Relaxed crystal structures

Ag2Te (P21/c), relaxed in r2SCAN:
{"group": "P2_1/c", "cell": {"a": 8, "b": 4.498, "c": 9.055, "beta": 121.91}, "sites": [["Ag", "4e", 0.0323, 0.1185, 0.1587], ["Ag", "4e", 0.3347, 0.6448, 0.3465], ["Te", "4e", 0.2726, 0.1465, 0.5314]]}

ThAgPO (P4/nmm), relaxed in r2SCAN:
{"group": "P4/nmm", "origin": 2, "cell": {"a": 3.974, "c": 8.846}, "sites": [["Th", "2c", 0.25, 0.25, 0.3466], ["Ag", "2a", 0.75, 0.25, 0], ["P", "2c", 0.25, 0.25, 0.7989], ["O", "2b", 0.75, 0.25, 0.5]]}

Ag2Cu2O3 (I41/amd), relaxed in r2SCAN:
{"group": "I4_1/amd", "origin": 2, "cell": {"a": 5.871, "c": 10.717}, "sites": [["Ag", "8c", 0, 0, 0], ["Cu", "8d", 0, 0, 0.5], ["O", "4b", 0, 0.25, 0.375], ["O", "8e", 0, 0.25, 0.1371]]}
